Relaxed structures: Fm-3m KF(100) on Pbca PdSe2(001)

5 cells of KF(100) on 2 of PdSe2(001), with [031] along [110]; the film is strained by +0.0% and −2.1% in the plane and +0.6% along its normal. The learned potential PET-MAD placed the film on the substrate, for up to three pairs of terminations. DFT then relaxed up to 6 Å on each side of the interface, with the rest of the substrate held and the rest of the film rigid, and the same atoms of each slab alone.

The interface (35 F, 35 K, 24 Pd and 48 Se atoms), relaxed in r2SCAN+rVV10:
142
Lattice="5.7768 5.9009 0 -5.7768 5.9009 0 0 0 53.76" pbc="T T F"
Se -0.633 5.23 7.058
Se -2.249 8.18 7.057
Se 3.528 8.18 7.057
Se -0.633 11.131 7.058
Pd -0.022 2.988 7.847
Pd -2.861 5.936 7.843
Pd 2.916 5.936 7.843
Pd -0.022 8.889 7.847
Se 0.643 0.716 8.501
Se -3.524 3.667 8.502
Se 2.252 3.667 8.502
Se 0.643 6.617 8.501
Se -0.642 3.641 10.869
Se -2.246 6.592 10.868
Se 3.531 6.592 10.868
Se -0.642 9.542 10.869
Pd 0 0 11.573
Pd -2.888 2.95 11.573
Pd 2.888 2.95 11.573
Pd 0 5.901 11.573
Se 0.646 2.25 12.295
Se -3.534 5.2 12.295
Se 2.242 5.2 12.295
Se 0.646 8.151 12.295
Se -0.646 5.2 14.724
Se -2.242 8.151 14.724
Se 3.534 8.151 14.724
Se -0.646 11.101 14.724
Pd 0 2.95 15.446
Pd -2.888 5.901 15.446
Pd 2.888 5.901 15.446
Pd 0 8.851 15.446
Se 0.646 0.701 16.167
Se -3.534 3.651 16.167
Se 2.242 3.651 16.167
Se 0.646 6.601 16.167
Se -0.646 3.651 18.596
Se -2.242 6.601 18.596
Se 3.534 6.601 18.596
Se -0.646 9.552 18.596
Pd 0 0 19.318
Pd -2.888 2.95 19.318
Pd 2.888 2.95 19.318
Pd 0 5.901 19.318
Se 0.646 2.25 20.04
Se -3.534 5.2 20.04
Se 2.242 5.2 20.04
Se 0.646 8.151 20.04
Se -0.646 5.2 22.469
Se -2.242 8.151 22.469
Se 3.534 8.151 22.469
Se -0.646 11.101 22.469
Pd 0 2.95 23.191
Pd -2.888 5.901 23.191
Pd 2.888 5.901 23.191
Pd 0 8.851 23.191
Se 0.646 0.699 23.906
Se -3.533 3.649 23.907
Se 2.243 3.649 23.907
Se 0.645 6.599 23.907
Se -0.642 3.655 26.317
Se -2.252 6.611 26.309
Se 3.554 6.625 26.305
Se -0.642 9.578 26.302
Pd 0.016 5.917 26.947
Pd -2.903 2.969 26.983
Pd 2.878 2.976 26.965
Pd -5.748 5.926 26.992
Se 2.237 5.218 27.711
Se 0.647 8.145 27.712
Se 0.67 2.263 27.752
Se -3.533 5.199 27.761
K -1.981 5.032 30.749
F -3.191 7.387 30.746
K 2.631 7.387 30.72
K -0.881 8.572 30.732
F 1.462 9.758 30.715
K 0.279 0.299 30.751
F -0.862 2.67 30.823
K 1.449 3.844 30.808
F 3.764 5.017 30.818
F 0.319 6.218 30.75
K -0.859 2.659 33.415
F 1.456 3.842 33.413
F -2.008 5.027 33.389
K 3.77 5.027 33.413
F -5.469 6.199 33.392
K 0.305 6.208 33.391
K -3.165 7.381 33.39
F 2.608 7.386 33.382
F -0.854 8.562 33.382
K 1.459 9.742 33.374
F -0.852 2.66 36.046
K 1.459 3.84 36.046
K -2.007 5.02 36.046
F 3.77 5.02 36.046
K -5.473 6.201 36.046
F 0.304 6.201 36.046
F -3.162 7.381 36.046
K 2.614 7.381 36.046
K -0.852 8.561 36.046
F 1.459 9.741 36.046
K -0.852 2.66 38.7
F 1.459 3.84 38.7
F -2.007 5.02 38.7
K 3.77 5.02 38.7
F -5.473 6.201 38.7
K 0.304 6.201 38.7
K -3.162 7.381 38.7
F 2.614 7.381 38.7
F -0.852 8.561 38.7
K 1.459 9.741 38.7
F -0.852 2.66 41.354
K 1.459 3.84 41.354
K -2.007 5.02 41.354
F 3.77 5.02 41.354
K -5.473 6.201 41.354
F 0.304 6.201 41.354
F -3.162 7.381 41.354
K 2.614 7.381 41.354
K -0.852 8.561 41.354
F 1.459 9.741 41.354
K -0.843 2.667 44.01
F 1.463 3.846 44.02
F -2.003 5.026 44.02
K 3.778 5.028 44.01
F -5.469 6.206 44.02
K 0.312 6.208 44.01
K -3.154 7.388 44.01
F 2.619 7.386 44.02
F -0.847 8.566 44.02
K 1.468 9.748 44.01
F -0.853 2.658 46.644
F 3.769 5.019 46.644
F 0.303 6.199 46.644
F -3.163 7.379 46.644
F 1.458 9.739 46.644
K 1.458 3.84 46.668
K -2.008 5.02 46.668
K -5.474 6.2 46.668
K 2.614 7.38 46.668
K -0.852 8.56 46.668

The strained slab of Fm-3m KF(100) alone (35 F and 35 K atoms), relaxed in r2SCAN+rVV10:
70
Lattice="5.7768 5.9009 0 -5.7768 5.9009 0 0 0 30.24" pbc="T T F"
F -0.849 2.65 7.171
K 1.462 3.83 7.153
K -2.004 5.01 7.153
F 3.773 5.01 7.171
K -5.47 6.19 7.153
F 0.307 6.19 7.171
F -3.159 7.37 7.171
K 2.618 7.37 7.153
K -0.848 8.551 7.153
F 1.462 9.731 7.171
K -0.848 2.65 9.812
F 1.462 3.83 9.806
F -2.004 5.011 9.806
K 3.773 5.01 9.812
F -5.47 6.191 9.806
K 0.307 6.191 9.812
K -3.159 7.371 9.812
F 2.617 7.371 9.806
F -0.849 8.551 9.806
K 1.463 9.731 9.812
F -0.848 2.65 12.466
K 1.463 3.83 12.466
K -2.003 5.01 12.466
F 3.774 5.01 12.466
K -5.469 6.19 12.466
F 0.307 6.19 12.466
F -3.159 7.37 12.466
K 2.618 7.37 12.466
K -0.848 8.551 12.466
F 1.463 9.731 12.466
K -0.848 2.65 15.12
F 1.463 3.83 15.12
F -2.003 5.01 15.12
K 3.774 5.01 15.12
F -5.469 6.19 15.12
K 0.307 6.19 15.12
K -3.159 7.37 15.12
F 2.618 7.37 15.12
F -0.848 8.551 15.12
K 1.463 9.731 15.12
F -0.848 2.65 17.774
K 1.463 3.83 17.774
K -2.003 5.01 17.774
F 3.774 5.01 17.774
K -5.469 6.19 17.774
F 0.307 6.19 17.774
F -3.159 7.37 17.774
K 2.618 7.37 17.774
K -0.848 8.551 17.774
F 1.463 9.731 17.774
K -0.839 2.657 20.429
F 1.467 3.836 20.439
F -1.999 5.016 20.439
K 3.782 5.017 20.429
F -5.465 6.196 20.439
K 0.316 6.197 20.429
K -3.15 7.378 20.429
F 2.623 7.376 20.439
F -0.844 8.556 20.439
K 1.472 9.738 20.429
F -0.849 2.648 23.063
K 1.462 3.829 23.087
K -2.004 5.01 23.087
F 3.773 5.008 23.063
K -5.47 6.19 23.087
F 0.306 6.189 23.063
F -3.16 7.369 23.063
K 2.618 7.37 23.087
K -0.848 8.55 23.087
F 1.462 9.729 23.063
